Relaxed point defects in Al2CdS3Se (Pnma)

Each is one defect in a periodic cell, named by the atoms that it adds and removes. Nearby atoms may have rearranged, and its site needn't be the most stable one. Unless it was free, the lattice is the bulk crystal's, which may come from another functional.

P in place of one S atom (Al16Cd8PS23Se8, charge +1), relaxed in r2SCAN:
56
Lattice="6.6504 -7.5096 0 -6.6504 -7.5096 0 0 0 -13.5357" pbc="T T T"
P 5.122 -7.249 -12.841
Al -5.752 -7.359 -12.625
S -1.37 -3.485 -12.572
Al 0.898 -3.533 -12.463
S -1.234 -7.648 -12.397
Al 1.036 -7.529 -12.406
Al 1.064 -11.036 -12.285
S -1.215 -10.928 -12.223
Se -4.808 -9.163 -11.459
Cd -2.27 -5.569 -11.491
S -4.868 -5.554 -11.415
S 1.684 -5.488 -11.392
Se 2.177 -9.245 -11.317
Cd 4.272 -5.449 -11.237
Cd 1.078 -13.17 -8.855
Se -1.181 -9.413 -8.872
S -1.581 -5.648 -8.947
Se -1.199 -1.878 -8.883
S -1.531 -13.153 -8.83
Cd 1.01 -5.623 -8.833
S 2.035 -11.056 -7.937
S -4.577 -7.726 -7.902
S 2.053 -7.686 -7.873
Al -2.313 -7.632 -7.891
Al 4.317 -7.625 -7.853
Al -2.35 -3.677 -7.932
S 2.088 -3.576 -7.882
Al -2.293 -11.169 -7.824
Al 2.315 -11.391 -5.712
Al -4.305 -7.415 -5.674
S -2.038 -7.339 -5.651
S -2.07 -4.052 -5.718
Al 2.346 -3.889 -5.657
S -2.038 -11.505 -5.593
Al 2.325 -7.418 -5.641
S 4.598 -7.345 -5.613
Cd -0.951 -1.976 -4.995
Se 1.202 -13.154 -4.665
Cd -1.002 -9.408 -4.746
S 1.6 -1.901 -4.66
S 1.582 -9.421 -4.646
Se 1.263 -5.642 -4.567
S -1.752 -2.124 -2.411
Se -2.109 -5.788 -2.205
Cd -4.271 -9.516 -2.14
S -1.696 -9.527 -2.116
Cd 2.277 -9.444 -2.113
Al 5.853 -7.882 -1.417
S -5.303 -7.372 -1.352
Se 4.539 -5.891 -1.243
Al -0.993 -4.012 -1.212
Al -0.982 -7.494 -1.1
S 1.283 -7.378 -1.129
S 1.279 -3.993 -1.119
S 1.318 -11.474 -0.991
Al -0.905 -11.306 -0.869

P in place of one S atom (Al16Cd8PS23Se8, charge +3), relaxed in r2SCAN:
56
Lattice="6.6504 -7.5096 0 -6.6504 -7.5096 0 0 0 -13.5357" pbc="T T T"
Al 1.022 -11.431 -12.461
Al 1.068 -3.85 -12.484
S -1.223 -3.588 -12.463
S -1.245 -11.368 -12.388
S -1.263 -7.924 -12.361
Al 0.994 -7.754 -12.423
Al -5.779 -7.969 -12.068
Cd -2.301 -5.785 -11.598
Se 2.138 -9.569 -11.399
S -4.906 -5.851 -11.358
Cd 4.297 -5.878 -11.353
S 1.713 -5.792 -11.399
Se -4.429 -9.69 -11.313
P 5.194 -8.31 -11.285
S -1.574 -5.479 -9.063
Se -1.132 -1.53 -9.101
Se -1.263 -9.174 -8.997
S -1.531 -12.879 -8.891
Cd 1.073 -13.007 -8.836
Cd 1.031 -5.462 -8.848
Al -2.407 -3.539 -8.16
S 2.022 -10.85 -8.039
Al -2.362 -10.922 -7.891
S 2.106 -7.52 -7.901
Al -2.299 -7.406 -7.865
Al 4.324 -7.244 -7.868
S 2.009 -3.387 -7.867
S -4.564 -7.532 -7.823
S -1.972 -3.724 -5.966
Al 2.387 -11.16 -5.8
S -2.037 -11.287 -5.682
S 4.669 -7.166 -5.652
Al -4.236 -7.212 -5.603
Al 2.375 -7.249 -5.647
S -1.965 -7.116 -5.632
Al 2.349 -3.684 -5.639
Cd -0.93 -1.774 -4.836
Cd -1.012 -9.235 -4.705
S 1.607 -9.244 -4.704
Se 1.327 -12.896 -4.638
S -5.021 -9.203 -4.575
Se 1.237 -5.474 -4.625
S 4.831 -9.554 -2.291
Cd 2.173 -9.529 -2.171
S -1.767 -9.516 -2.131
Cd -4.357 -9.453 -2.042
Se 4.352 -5.759 -2.032
Se -2.236 -5.766 -1.906
Al 5.649 -7.559 -1.615
S 1.25 -11.628 -1.168
S 1.291 -4.082 -1.19
Al -0.957 -3.939 -1.183
Al -1.008 -11.502 -1.107
Al -1.005 -7.589 -1.054
S 1.253 -7.456 -1.116
S -5.632 -7.581 -0.786

P in place of one S atom (Al16Cd8PS23Se8, atomic moments summing to 0.5 μB), relaxed in r2SCAN:
56
Lattice="6.6504 -7.5096 0 -6.6504 -7.5096 0 0 0 -13.5357" pbc="T T T"
Al 1.039 -3.638 -12.453
Al 1.021 -11.185 -12.434
S -1.244 -11.131 -12.384
Al -5.608 -7.67 -12.407
S -1.246 -7.684 -12.381
P 5.35 -7.722 -12.366
Al 1.018 -7.606 -12.435
S -1.239 -3.457 -12.427
Cd -2.253 -5.574 -11.478
Se -4.417 -9.429 -11.443
Se 2.136 -9.392 -11.423
Cd 4.322 -5.682 -11.401
S -4.849 -5.64 -11.411
S 1.719 -5.619 -11.399
S -1.549 -13.11 -8.86
Cd 1.05 -13.129 -8.872
Se -1.18 -9.372 -8.873
S -1.56 -5.615 -8.912
Se -1.193 -1.855 -8.902
Cd 1.041 -5.605 -8.842
S 2.062 -11.051 -7.92
S -4.577 -7.686 -7.905
S 2.073 -7.682 -7.912
Al -2.311 -7.598 -7.871
Al 4.34 -7.587 -7.873
Al -2.323 -3.637 -7.896
S 2.073 -3.542 -7.885
Al -2.308 -11.139 -7.847
Al 2.315 -11.358 -5.687
Al -4.331 -7.39 -5.669
Al 2.316 -7.397 -5.673
S -2.065 -3.946 -5.667
Al 2.322 -3.85 -5.654
S -2.062 -11.449 -5.613
S -2.065 -7.304 -5.632
S 4.583 -7.31 -5.636
Se 1.197 -13.125 -4.654
Cd -1.05 -9.373 -4.669
S 1.556 -9.38 -4.656
Cd -1.023 -1.88 -4.738
Se 1.195 -5.626 -4.647
S 1.57 -1.863 -4.636
S 4.871 -9.445 -2.207
Cd -4.362 -9.376 -2.073
S -1.76 -9.405 -2.106
Cd 2.264 -9.395 -2.102
Se 4.522 -5.661 -2.107
Se -2.149 -5.65 -2.082
S 1.266 -3.961 -1.151
S 1.266 -11.469 -1.135
Al -1.002 -11.402 -1.087
Al 5.617 -7.5 -1.147
Al -1.007 -7.422 -1.085
S -5.41 -7.323 -1.124
S 1.259 -7.321 -1.138
Al -0.998 -3.861 -1.127

P in place of one S atom (Al16Cd8PS23Se8, charge +2, atomic moments summing to 0.5 μB), loosely relaxed in r2SCAN:
56
Lattice="6.6504 -7.5096 0 -6.6504 -7.5096 0 0 0 -13.5357" pbc="T T T"
Al 1.006 -11.419 -12.472
Al 1.06 -3.844 -12.48
S -1.222 -3.641 -12.465
S -1.261 -11.378 -12.421
S -1.278 -7.911 -12.381
Al 0.984 -7.795 -12.421
Al -5.727 -7.971 -12.046
Cd -2.302 -5.785 -11.592
Se -4.375 -9.708 -11.356
Se 2.13 -9.604 -11.446
S -4.905 -5.842 -11.361
S 1.698 -5.808 -11.408
Cd 4.274 -5.836 -11.334
P 5.288 -8.195 -11.24
S -1.563 -5.479 -9.053
Se -1.115 -1.51 -9.08
S -1.531 -12.854 -8.869
Se -1.189 -9.17 -8.888
Cd 1.042 -5.451 -8.862
Cd 1.072 -12.988 -8.836
Al -2.395 -3.527 -8.174
S 2.037 -10.83 -8.058
Al -2.357 -10.899 -7.858
S 2.12 -7.502 -7.897
Al -2.296 -7.411 -7.854
Al 4.335 -7.227 -7.854
S 2.011 -3.382 -7.851
S -4.565 -7.527 -7.844
S -1.974 -3.706 -5.975
Al 2.383 -11.154 -5.819
S -2.061 -11.282 -5.646
Al -4.262 -7.205 -5.617
Al 2.364 -7.233 -5.639
S 4.661 -7.173 -5.637
S -1.998 -7.103 -5.624
Al 2.326 -3.698 -5.623
Cd -0.943 -1.78 -4.794
Se 1.287 -12.881 -4.695
Cd -1.025 -9.217 -4.712
S 1.598 -9.241 -4.71
S -5.037 -9.196 -4.568
Se 1.233 -5.482 -4.601
S -1.825 -2.075 -2.265
Cd 2.159 -9.543 -2.166
S -1.771 -9.53 -2.134
Se 4.361 -5.79 -2.072
Cd -4.358 -9.448 -2.025
Se -2.182 -5.8 -2.049
Al 5.636 -7.589 -1.591
S 1.239 -11.651 -1.184
S 1.288 -4.078 -1.187
Al -0.971 -4.012 -1.17
Al -1.018 -11.529 -1.129
Al -1.017 -7.578 -1.071
S 1.248 -7.469 -1.114
S -5.641 -7.582 -0.778

P in place of one S atom (Al32Cd16PS47Se16, charge -1), relaxed in r2SCAN:
112
Lattice="0 15.0192 0 13.3009 7.5096 0 0 7.5096 -13.5357" pbc="T T T"
Al 7.656 11.365 -12.451
S 11.992 14.789 -12.46
Al 0.987 14.921 -12.478
Al 0.986 18.869 -12.478
S 11.991 19.003 -12.461
Al 7.656 22.426 -12.451
Al 0.986 11.353 -12.449
S 5.409 11.428 -12.417
S 5.391 14.822 -12.415
Al 7.66 14.919 -12.441
Al 7.659 18.871 -12.441
S 5.391 18.969 -12.415
S 12.017 22.34 -12.449
Al 0.987 22.438 -12.449
S 5.409 22.364 -12.418
S 12.016 26.472 -12.45
Cd 4.203 9.386 -11.514
Se 2.119 13.169 -11.481
Cd 4.35 16.896 -11.479
Cd 11.09 16.897 -11.484
Se 2.117 20.619 -11.48
Cd 11.004 24.407 -11.478
P 1.726 9.386 -11.439
Se 8.778 13.14 -11.433
S 1.748 16.895 -11.448
S 8.434 16.895 -11.43
Se 8.778 20.65 -11.434
S 8.417 24.405 -11.42
Cd 1.11 9.389 -9.029
S 5.086 9.387 -8.914
Cd 7.656 9.385 -8.866
Se 5.441 13.127 -8.899
Se 12.096 13.147 -8.906
Cd 1.051 16.898 -8.889
S 5.084 16.897 -8.92
Cd 7.701 16.895 -8.889
S 11.727 16.896 -8.908
Se 12.096 20.642 -8.907
Se 5.441 20.669 -8.899
S 11.744 24.405 -8.918
S 2.069 7.35 -7.867
Al 4.326 7.427 -7.869
Al 4.326 11.348 -7.871
S 2.07 11.427 -7.867
S 8.714 11.448 -7.907
Al 10.98 11.369 -7.89
S 2.062 14.823 -7.919
S 8.702 14.823 -7.907
Al 4.329 14.909 -7.894
Al 10.974 14.93 -7.896
Al 4.329 18.886 -7.896
Al 10.972 18.86 -7.895
S 2.062 18.973 -7.92
S 8.701 18.967 -7.906
S 8.715 22.342 -7.908
Al 10.981 22.421 -7.891
Al 2.332 7.629 -5.655
Al 2.332 11.147 -5.655
S 11.236 11.075 -5.654
Al 8.97 11.159 -5.674
Al 2.315 15.124 -5.685
Al 8.965 15.123 -5.677
S 4.582 15.211 -5.658
S 11.229 15.215 -5.658
S 4.583 18.583 -5.66
S 11.228 18.577 -5.657
Al 2.316 18.672 -5.686
Al 8.964 18.668 -5.676
Al 8.97 22.631 -5.675
S 11.237 22.717 -5.655
S 4.601 7.713 -5.627
S 4.602 11.063 -5.629
S 1.569 5.632 -4.651
S 1.569 13.144 -4.651
Cd 5.597 13.142 -4.686
S 8.205 13.14 -4.651
Cd 12.273 13.149 -4.709
Se 1.196 16.899 -4.666
Se 7.847 16.895 -4.65
Cd 12.273 20.643 -4.709
Cd 5.596 20.652 -4.686
S 8.205 20.651 -4.651
Se 1.234 9.389 -4.591
Se 7.858 9.386 -4.645
Se 11.155 9.386 -2.156
S 11.518 13.149 -2.172
Se 11.14 16.896 -2.16
S 11.518 20.644 -2.172
Cd 2.27 5.632 -2.086
S 4.88 5.627 -2.13
Se 4.522 9.387 -2.122
Cd 2.27 13.138 -2.086
S 4.881 13.145 -2.13
Cd 8.927 13.14 -2.095
Se 4.526 16.897 -2.139
Cd 8.928 20.65 -2.095
S 1.227 3.57 -1.18
S 1.231 7.717 -1.179
S 1.231 11.055 -1.179
S 1.226 15.201 -1.18
S 7.918 15.216 -1.152
S 7.919 18.574 -1.151
Al 5.639 7.607 -1.11
Al 12.273 7.61 -1.137
S 7.905 7.703 -1.143
S 7.906 11.067 -1.142
Al 5.64 11.165 -1.11
Al 12.273 11.163 -1.138
Al 5.646 15.131 -1.104
Al 12.268 15.128 -1.144
Al 5.647 18.661 -1.103
Al 12.268 18.665 -1.145
